Relaxed point defects in Pt2Ge3 (Pnma)

Each is one defect in a periodic cell, named by the atoms that it adds and removes. Nearby atoms may have rearranged, and its site needn't be the most stable one. Unless it was free, the lattice is the bulk crystal's, which may come from another functional.

Ga in place of one Pt atom (GaGe48Pt31), relaxed in r2SCAN:
80
Lattice="0 6.9031 -6.2123 0 0 -12.4246 -16.4145 0 -24.8492" pbc="T T T"
Ge -14.554 2.835 -36.787
Ge -14.519 6.005 -36.737
Ga -16.218 0.778 -36.17
Pt -16.344 4.386 -36.006
Ge -12.511 6.01 -35.189
Ge -15.091 0.847 -33.716
Ge -15.392 4.352 -33.71
Pt -13.642 2.746 -32.87
Pt -13.57 5.882 -32.898
Ge -11.882 4.27 -32.057
Ge -9.484 6.081 -30.687
Ge -14.419 5.802 -30.564
Ge -14.649 2.632 -30.515
Pt -16.255 0.782 -29.823
Pt -11.04 0.982 -29.788
Pt -10.955 4.194 -29.771
Pt -16.345 4.444 -29.8
Ge -12.691 2.626 -28.964
Ge -12.499 6.018 -28.934
Ge -15.072 0.831 -27.592
Ge -15.391 4.37 -27.504
Ge -10.111 0.892 -27.424
Ge -9.952 4.286 -27.409
Pt -8.305 2.482 -26.727
Pt -13.643 2.748 -26.688
Pt -13.565 5.899 -26.661
Pt -8.349 6.138 -26.728
Ge -12.108 0.891 -25.883
Ge -11.891 4.283 -25.842
Ge -7.163 4.354 -25.277
Ge -9.481 6.073 -24.471
Ge -9.254 2.545 -24.429
Ge -4.323 6.021 -23.84
Pt -11.052 0.983 -23.574
Pt -10.961 4.187 -23.557
Pt -8.055 0.772 -22.974
Pt -8.101 4.407 -22.977
Ge -12.694 2.618 -22.718
Ge -6.433 2.617 -22.302
Ge -6.306 6.007 -22.285
Ge -10.11 0.894 -21.207
Ge -9.951 4.286 -21.2
Ge -3.7 4.298 -20.739
Pt -8.299 2.481 -20.517
Pt -8.349 6.138 -20.516
Pt -5.437 2.728 -19.937
Pt -5.377 5.916 -19.92
Ge -12.11 0.895 -19.651
Ge -7.163 4.35 -19.067
Ge -6.911 0.829 -19.019
Ge -9.243 2.553 -18.212
Ge -4.507 2.622 -17.65
Ge -4.308 5.998 -17.627
Pt -8.057 0.774 -16.763
Pt -2.841 0.989 -16.815
Pt -2.764 4.159 -16.815
Pt -8.099 4.424 -16.766
Ge -6.446 2.623 -16.086
Ge -6.293 6.011 -16.069
Ge -1.038 2.531 -15.931
Ge -1.378 6.023 -15.84
Ge -3.954 0.896 -14.567
Ge -3.696 4.268 -14.523
Pt -5.446 2.725 -13.713
Pt -5.362 5.909 -13.711
Pt -0.085 2.402 -13.615
Pt -0.168 6.155 -13.647
Ge -2.012 0.904 -13.012
Ge -1.741 4.261 -12.969
Ge -6.918 0.832 -12.802
Ge -4.48 2.629 -11.432
Pt -2.796 0.971 -10.613
Pt -2.766 4.216 -10.605
Ge -1.269 6.101 -9.682
Ge -1.142 2.591 -9.648
Ge -3.904 0.894 -8.316
Pt -0.113 2.473 -7.421
Pt -0.137 6.221 -7.394
Ge -1.75 4.314 -6.755
Ge -1.938 0.896 -6.734

Ga in place of one Ge atom (GaGe47Pt32), relaxed in r2SCAN:
80
Lattice="0 6.9031 -6.2123 0 0 -12.4246 -16.4145 0 -24.8492" pbc="T T T"
Ge -14.65 2.596 -36.704
Ge -14.519 6.024 -36.732
Pt -16.307 0.779 -36.085
Pt -16.303 4.403 -36.042
Ge -12.527 6.018 -35.165
Ga -15.149 0.832 -33.834
Ge -15.329 4.327 -33.746
Pt -13.579 5.961 -32.871
Pt -13.636 2.683 -32.846
Ge -11.938 4.293 -32.042
Ge -9.471 6.073 -30.68
Ge -14.643 2.611 -30.503
Ge -14.522 6.036 -30.509
Pt -16.277 0.784 -29.839
Pt -11.033 0.973 -29.765
Pt -10.98 4.209 -29.756
Pt -16.305 4.412 -29.832
Ge -12.691 2.619 -28.935
Ge -12.529 6.027 -28.944
Ge -15.174 0.832 -27.575
Ge -15.328 4.369 -27.536
Ge -10.094 0.89 -27.411
Ge -9.982 4.288 -27.393
Pt -8.302 2.503 -26.728
Pt -8.347 6.118 -26.727
Pt -13.648 2.68 -26.649
Pt -13.57 5.955 -26.647
Ge -12.078 0.895 -25.842
Ge -11.939 4.277 -25.829
Ge -7.145 4.349 -25.267
Ge -9.475 6.07 -24.466
Ge -9.259 2.561 -24.423
Ge -4.313 6.01 -23.85
Pt -11.032 0.975 -23.553
Pt -10.98 4.197 -23.543
Pt -8.062 0.783 -22.966
Pt -8.104 4.409 -22.964
Ge -12.695 2.61 -22.713
Ge -6.432 2.616 -22.299
Ge -6.307 6.018 -22.286
Ge -10.094 0.89 -21.197
Ge -9.981 4.292 -21.181
Ge -3.723 4.28 -20.76
Pt -8.304 2.505 -20.515
Pt -8.344 6.122 -20.516
Pt -5.437 2.698 -19.935
Pt -5.372 5.934 -19.93
Ge -12.08 0.893 -19.632
Ge -7.145 4.348 -19.054
Ge -6.942 0.833 -19.014
Ge -9.263 2.564 -18.209
Ge -4.474 2.623 -17.652
Ge -4.321 6.019 -17.639
Pt -8.061 0.784 -16.754
Pt -2.829 0.965 -16.823
Pt -2.766 4.218 -16.832
Pt -8.104 4.41 -16.752
Ge -6.431 2.619 -16.089
Ge -6.308 6.021 -16.071
Ge -1.055 2.568 -15.959
Ge -1.24 6.085 -15.902
Ge -3.886 0.891 -14.533
Ge -3.722 4.288 -14.547
Pt -0.101 2.527 -13.661
Pt -5.436 2.703 -13.724
Pt -5.371 5.938 -13.714
Pt -0.139 6.1 -13.643
Ge -1.89 0.888 -12.989
Ge -1.777 4.291 -12.98
Ge -6.938 0.834 -12.802
Ge -4.48 2.618 -11.439
Pt -2.832 0.967 -10.613
Pt -2.762 4.197 -10.618
Ge -1.029 2.542 -9.744
Ge -1.26 6.064 -9.7
Ge -3.877 0.891 -8.315
Pt -0.099 2.52 -7.434
Pt -0.143 6.093 -7.449
Ge -1.875 0.889 -6.762
Ge -1.778 4.284 -6.77

One interstitial H atom (Ge48HPt32), relaxed in r2SCAN with the lattice free:
81
Lattice="16.389 -6.9457 -0.0089 16.3941 -13.8876 -6.2129 -32.7814 27.7748 0.0179" pbc="T T T"
Ge 23.491 -14.786 -5.827
Ge 6.924 -4.316 -5.844
Ge 7.1 -0.907 -5.819
Ge -9.455 9.571 -5.844
Ge 18.265 -11.308 -5.693
Ge 1.763 -0.846 -5.663
Ge 1.879 2.581 -5.68
Ge -14.63 13.037 -5.654
Ge 11.904 -7.788 -5.246
Ge 12.08 -4.368 -5.225
Ge -4.483 6.097 -5.236
Ge -4.362 9.523 -5.111
Pt 16.516 -9.631 -5.017
Pt 0.093 0.951 -5.005
Pt 0.125 4.254 -5.003
Pt -16.302 14.836 -4.999
Pt 21.807 -13.118 -4.939
Pt 5.359 -2.514 -4.94
Pt 5.417 0.769 -4.932
Pt -11.03 11.372 -4.934
Pt 13.548 -9.445 -4.421
Pt 13.616 -6.197 -4.443
Pt -2.828 4.447 -4.424
Pt -2.787 7.705 -4.423
Pt 8.283 -6.001 -4.344
Pt 8.317 -2.676 -4.347
Pt -8.115 7.877 -4.347
Pt -8.083 11.219 -4.345
Ge 20.257 -11.311 -4.139
Ge 3.728 -0.844 -4.113
Ge 3.87 2.576 -4.129
Ge -12.663 13.041 -4.105
Ge 9.949 -7.791 -3.691
Ge 10.069 -4.362 -3.684
Ge -6.442 6.102 -3.684
Ge 15.334 -7.851 -3.564
Ge -1.059 6.048 -3.556
Ge -6.37 9.524 -3.638
Ge -1.269 2.623 -3.513
Ge -17.656 16.515 -3.503
Ge 17.642 -9.58 -2.76
Ge 1.067 0.897 -2.71
Ge 1.242 4.308 -2.743
Ge -15.318 14.79 -2.709
Ge 6.311 -2.592 -2.574
Ge 6.411 0.841 -2.562
Ge -10.094 11.302 -2.566
Ge -9.971 14.733 -2.55
Ge 12.665 -6.266 -2.185
Ge -3.853 4.522 -2.165
Ge -3.739 7.809 -2.133
Ge -20.274 18.221 -2.107
Pt 8.089 -4.27 -1.897
Pt 8.085 -0.951 -1.902
Pt -8.346 9.62 -1.885
Pt -8.308 12.938 -1.893
Pt 2.762 -0.777 -1.83
Pt 2.814 2.507 -1.842
Pt -13.63 13.115 -1.822
Pt -13.572 16.395 -1.833
Pt 16.291 -7.899 -1.261
Pt 11.046 -4.433 -1.293
H 12.656 -4.309 -1.29
Pt -0.161 2.668 -1.254
Pt -0.097 6.01 -1.253
Pt -5.452 6.198 -1.311
Pt -5.385 9.445 -1.291
Pt -21.845 20.032 -1.301
Pt -16.53 16.558 -1.245
Ge 4.31 -2.586 -1.027
Ge 4.447 0.838 -1.011
Ge -12.088 11.306 -1.015
Ge -11.94 14.73 -1.003
Ge 14.612 -6.129 -0.594
Ge -1.877 4.389 -0.565
Ge -1.777 7.789 -0.592
Ge -18.274 18.242 -0.569
Ge 9.443 -2.622 -0.398
Ge -7.149 7.845 -0.425
Ge -6.961 11.246 -0.385
Ge -23.523 21.72 -0.423

One interstitial B atom (BGe48Pt32), relaxed in r2SCAN with the lattice free:
81
Lattice="16.3023 -6.9526 -0.0385 16.317 -13.9052 -6.2679 -32.6046 27.8103 0.077" pbc="T T T"
B 3.868 2.595 -6.036
Ge 23.146 -14.796 -5.938
Ge 6.844 -0.871 -5.899
Ge 7.131 -4.357 -5.834
Ge -9.104 9.548 -5.778
Ge 18.055 -11.31 -5.663
Ge 1.894 -0.901 -5.708
Ge -14.409 13.044 -5.669
Ge 1.692 2.595 -5.612
Ge 12.039 -7.841 -5.27
Ge 11.842 -4.357 -5.288
Ge -4.47 9.548 -5.254
Ge -4.263 6.079 -5.232
Pt 21.679 -12.92 -4.987
Pt 16.426 -9.481 -5.027
Pt 0.135 0.754 -4.997
Pt 5.283 1.073 -5.024
Pt 0.135 4.436 -4.997
Pt -11.02 11.07 -4.985
Pt -16.179 14.671 -4.95
Pt 5.377 -2.747 -4.949
Pt 13.522 -9.708 -4.452
Pt 13.524 -5.973 -4.452
Pt 8.285 -6.224 -4.401
Pt 8.285 -2.491 -4.401
Pt -2.778 4.21 -4.413
Pt -8.057 7.68 -4.359
Pt -2.78 7.946 -4.413
Pt -8.057 11.415 -4.359
Ge 3.872 -0.877 -4.162
Ge 20.009 -11.31 -4.126
Ge -12.43 13.02 -4.124
Ge 3.72 2.595 -3.873
Ge 10.064 -7.836 -3.702
Ge 9.893 -4.357 -3.73
Ge -6.238 6.073 -3.663
Ge -6.423 9.548 -3.686
Ge 15.012 -7.842 -3.532
Ge -1.071 2.595 -3.526
Ge -1.291 6.08 -3.493
Ge -17.348 16.5 -3.496
Ge 17.481 -9.545 -2.749
Ge 1.103 0.812 -2.7
Ge 1.103 4.378 -2.7
Ge -15.123 14.735 -2.672
Ge 6.379 -2.659 -2.634
Ge 6.305 0.897 -2.62
Ge -9.997 11.246 -2.582
Ge -9.924 14.802 -2.596
Ge 12.513 -6.067 -2.162
Ge -3.79 4.304 -2.124
Ge -3.785 7.855 -2.128
Ge -20.088 18.193 -2.09
Pt 8.065 -4.357 -1.912
Pt 7.998 -0.864 -1.926
Pt 2.809 -0.831 -1.856
Pt -8.261 9.548 -1.895
Pt -8.304 13.006 -1.888
Pt -13.493 12.974 -1.818
Pt 2.7 2.595 -1.725
Pt -13.461 16.5 -1.727
Pt 10.884 -4.357 -1.352
Pt 16.148 -7.851 -1.26
Pt -5.33 6.085 -1.297
Pt -5.422 9.548 -1.311
Pt -21.632 19.964 -1.258
Pt -0.107 2.595 -1.23
Pt -0.154 6.088 -1.221
Pt -16.375 16.5 -1.207
Ge 4.445 -2.498 -1.139
Ge -11.858 14.64 -1.101
Ge 4.378 0.902 -0.984
Ge -11.924 11.24 -0.946
Ge 14.469 -6.068 -0.584
Ge -1.833 7.848 -0.552
Ge -1.833 4.305 -0.546
Ge -18.135 18.2 -0.514
Ge 9.306 -2.559 -0.443
Ge -7.006 7.776 -0.404
Ge -7.006 11.32 -0.404
Ge -23.298 21.655 -0.366

One interstitial N atom (Ge48NPt32), relaxed in r2SCAN with the lattice free:
81
Lattice="-16.5479 -6.9212 -0.0432 -16.5643 -13.8424 -6.2223 -33.0958 -27.6848 -0.0864" pbc="T T T"
Ge -42.509 -35.397 -5.905
Ge -42.509 -32.087 -5.905
Ge -26.003 -21.598 -5.841
Ge -26.003 -18.202 -5.841
Ge -47.725 -38.933 -5.674
Ge -47.812 -35.514 -5.745
Ge -31.264 -25.049 -5.702
Ge -31.177 -21.63 -5.63
Ge -54.133 -38.856 -5.35
Ge -37.531 -28.591 -5.307
Ge -37.531 -25.051 -5.307
Ge -21.037 -14.786 -5.263
Pt -49.537 -37.244 -5.096
Pt -32.936 -26.821 -5.079
Pt -32.989 -23.319 -5.052
Pt -16.999 -12.979 -5.104
Pt -60.654 -44.036 -5.027
Pt -44.249 -33.742 -5.002
Pt -44.106 -30.369 -4.984
Pt -27.673 -19.9 -4.96
N -31.527 -19.9 -4.724
Pt -52.704 -40.663 -4.533
Pt -52.431 -37.202 -4.536
Pt -35.95 -26.821 -4.525
Pt -35.883 -23.361 -4.492
Pt -41.2 -33.742 -4.423
Pt -41.285 -30.281 -4.427
Pt -24.681 -19.9 -4.382
Pt -24.737 -16.44 -4.384
Ge -45.829 -35.493 -4.186
Ge -45.829 -31.992 -4.186
Ge -29.146 -21.755 -4.123
Ge -29.146 -18.044 -4.123
Ge -39.54 -28.589 -3.777
Ge -39.537 -31.953 -3.745
Ge -22.992 -18.132 -3.734
Ge -22.989 -14.767 -3.701
Ge -50.896 -38.963 -3.622
Ge -34.252 -28.523 -3.616
Ge -34.252 -25.119 -3.616
Ge -17.8 -14.679 -3.536
Ge -48.362 -33.742 -2.82
Ge -32.041 -23.38 -2.751
Ge -31.493 -19.9 -2.772
Ge -43.271 -33.742 -2.657
Ge -15.493 -9.499 -2.708
Ge -43.106 -30.298 -2.621
Ge -26.748 -19.9 -2.613
Ge -26.558 -16.423 -2.578
Ge -37.111 -26.821 -2.277
Ge -36.817 -30.291 -2.197
Ge -20.269 -16.43 -2.154
Ge -20.558 -12.979 -2.164
Pt -41.474 -32.13 -1.977
Pt -41.485 -28.436 -1.997
Pt -24.937 -18.285 -1.954
Pt -30.229 -21.834 -1.857
Pt -24.926 -14.59 -1.934
Pt -30.262 -24.976 -1.839
Pt -13.681 -11.044 -1.814
Pt -13.714 -7.902 -1.795
Pt -49.768 -35.374 -1.372
Pt -38.55 -28.71 -1.42
Pt -33.168 -21.487 -1.406
Pt -22.002 -18.01 -1.377
Pt -16.621 -11.391 -1.362
Pt -33.22 -25.189 -1.328
Pt -22.005 -14.861 -1.349
Pt -5.457 -4.175 -1.306
Ge -45.281 -33.742 -1.101
Ge -28.763 -19.9 -1.065
Ge -28.517 -23.391 -1.032
Ge -11.969 -9.488 -0.988
Ge -35.13 -26.821 -0.787
Ge -34.808 -23.332 -0.68
Ge -18.443 -12.979 -0.661
Ge -40.332 -30.277 -0.554
Ge -18.26 -9.546 -0.637
Ge -40.033 -26.821 -0.511
Ge -23.784 -16.444 -0.51
Ge -23.5 -12.979 -0.44

One interstitial O atom (Ge48OPt32), relaxed in r2SCAN with the lattice free:
81
Lattice="16.4994 -6.9383 0.0024 16.5006 -13.872 -6.1986 -33.0001 27.75 -0.0124" pbc="T T T"
Ge 23.695 -14.804 -5.821
Ge 7.04 -4.31 -5.793
Ge 7.187 -0.887 -5.826
Ge -9.468 9.57 -5.815
Ge 1.886 -0.843 -5.658
Ge -14.597 13.052 -5.675
Ge 1.808 2.566 -5.648
O 19.36 -11.353 -5.504
Ge 17.618 -11.325 -5.524
Ge 12.159 -7.77 -5.197
Ge 11.974 -4.372 -5.228
Ge -4.343 6.109 -5.207
Ge -4.489 9.508 -5.22
Pt 0.099 0.756 -4.983
Pt 0.164 4.446 -5.008
Pt 22.041 -13.141 -4.902
Pt 16.553 -9.293 -4.879
Pt 5.468 -2.484 -4.921
Pt 5.489 0.776 -4.924
Pt -11.081 11.366 -4.943
Pt -16.478 14.432 -4.851
Pt 13.644 -9.644 -4.375
Pt 13.701 -5.931 -4.408
Pt -2.889 4.207 -4.407
Pt -2.786 7.922 -4.4
Pt 8.373 -6.067 -4.327
Pt 8.417 -2.622 -4.335
Pt -8.137 7.822 -4.341
Pt -8.091 11.246 -4.338
Ge 3.907 2.572 -4.157
Ge 20.547 -11.307 -4.083
Ge 3.804 -0.842 -4.084
Ge -12.693 13.049 -4.088
Ge 10.124 -7.782 -3.669
Ge -1.066 2.651 -3.654
Ge -6.383 6.093 -3.68
Ge -6.414 9.504 -3.65
Ge 10.079 -4.374 -3.641
Ge -17.629 16.515 -3.476
Ge 15.132 -7.773 -3.419
Ge -1.387 5.954 -3.415
Ge 1.334 4.369 -2.767
Ge 17.82 -9.498 -2.692
Ge 1.052 0.862 -2.668
Ge 6.534 0.843 -2.559
Ge -10.099 11.293 -2.587
Ge -15.43 14.707 -2.618
Ge 6.38 -2.568 -2.545
Ge -9.984 14.71 -2.531
Ge 12.775 -6.032 -2.103
Ge -3.932 4.314 -2.105
Ge -3.75 7.835 -2.121
Ge -20.434 18.2 -2.106
Pt 8.122 -4.248 -1.875
Pt 8.194 -0.971 -1.897
Pt 2.954 2.461 -1.895
Pt -8.372 9.624 -1.875
Pt -8.308 12.916 -1.903
Pt -13.658 16.365 -1.882
Pt 2.816 -0.7 -1.798
Pt -13.678 13.091 -1.798
Pt -0.103 2.789 -1.397
Pt 11.047 -4.458 -1.294
Pt -5.4 6.191 -1.292
Pt -5.462 9.424 -1.309
Pt -21.896 20.078 -1.296
Pt 16.329 -7.885 -1.23
Pt -0.18 5.959 -1.23
Pt -16.577 16.594 -1.228
Ge 4.337 -2.576 -1.018
Ge 4.597 0.813 -1.013
Ge -12.087 11.297 -1.05
Ge -11.992 14.727 -1.001
Ge 14.758 -5.999 -0.563
Ge -1.762 7.84 -0.571
Ge -18.414 18.191 -0.556
Ge -1.953 4.306 -0.547
Ge 9.563 -2.607 -0.381
Ge -7.171 7.8 -0.429
Ge -6.944 11.278 -0.389
Ge -23.67 21.681 -0.438

One interstitial P atom (Ge48PPt32), relaxed in r2SCAN with the lattice free:
81
Lattice="16.5496 -6.9674 -0.0239 16.5586 -13.9349 -6.2235 -33.0991 27.8698 0.0478" pbc="T T T"
Ge 23.607 -14.793 -5.85
Ge 7.057 -4.385 -5.826
Ge 7.093 -0.829 -5.807
Ge -9.456 9.521 -5.783
Ge 18.382 -11.267 -5.695
Ge 1.847 -0.923 -5.625
Ge 1.847 2.647 -5.625
Ge -14.717 12.992 -5.647
Ge 12.247 -8.013 -5.302
Ge 12.247 -4.197 -5.302
Ge -4.404 6.072 -5.219
Ge -4.404 9.588 -5.219
Pt 16.66 -9.577 -4.988
Pt 0.164 0.862 -4.983
Pt 0.111 4.334 -4.965
Pt -16.359 14.797 -4.957
Pt 21.705 -13.072 -4.932
Pt 5.492 -2.636 -4.92
Pt 5.414 0.862 -4.881
Pt -11.058 11.328 -4.896
P 9.947 -6.105 -4.596
Pt 13.862 -9.683 -4.445
Pt 13.668 -6.105 -4.427
Pt 8.345 -2.578 -4.373
Pt -2.688 4.441 -4.421
Pt -2.84 7.83 -4.392
Pt -8.098 7.83 -4.338
Pt -8.204 11.27 -4.349
Pt 7.751 -6.105 -4.233
Ge 20.328 -11.241 -4.124
Ge 3.857 -0.928 -4.093
Ge 3.857 2.653 -4.093
Ge -12.771 12.966 -4.076
Ge -6.424 6.072 -3.694
Ge -6.424 9.588 -3.694
Ge 10.282 -8.198 -3.648
Ge 10.282 -4.012 -3.648
Ge 15.372 -7.793 -3.549
Ge -1.178 2.55 -3.525
Ge -1.1 6.165 -3.499
Ge -17.65 16.462 -3.475
Ge 17.582 -9.583 -2.676
Ge 1.338 0.862 -2.745
Ge 1.032 4.34 -2.652
Ge -15.205 14.797 -2.682
Ge 6.545 -2.605 -2.542
Ge 6.348 0.862 -2.515
Ge -10.005 11.297 -2.518
Ge -10.368 14.797 -2.358
Ge 12.596 -6.105 -2.125
Ge -3.627 4.327 -2.137
Ge -3.927 7.83 -2.104
Ge -20.176 18.3 -2.113
Pt 8.112 -4.485 -1.878
Pt 8.172 -0.734 -1.851
Pt -8.438 13.177 -1.854
Pt 2.816 -1.035 -1.826
Pt 2.816 2.759 -1.826
Pt -8.378 9.426 -1.827
Pt -13.739 12.89 -1.77
Pt -13.739 16.705 -1.77
Pt -5.386 5.844 -1.363
Pt -5.386 9.815 -1.363
Pt 16.442 -7.702 -1.273
Pt 11.147 -4.181 -1.325
Pt -21.953 19.84 -1.278
Pt -0.107 2.459 -1.249
Pt -0.107 6.215 -1.218
Pt -16.656 16.413 -1.194
Ge 4.543 -2.609 -1.014
Ge 4.24 0.862 -1.006
Ge -12.007 11.301 -0.99
Ge -12.344 14.797 -0.891
Ge -6.681 7.83 -0.691
Ge 14.635 -6.105 -0.585
Ge -1.688 4.325 -0.583
Ge -18.238 18.302 -0.559
Ge 9.292 -2.64 -0.492
Ge -1.913 7.83 -0.544
Ge -7.257 11.332 -0.468
Ge -23.485 21.765 -0.422
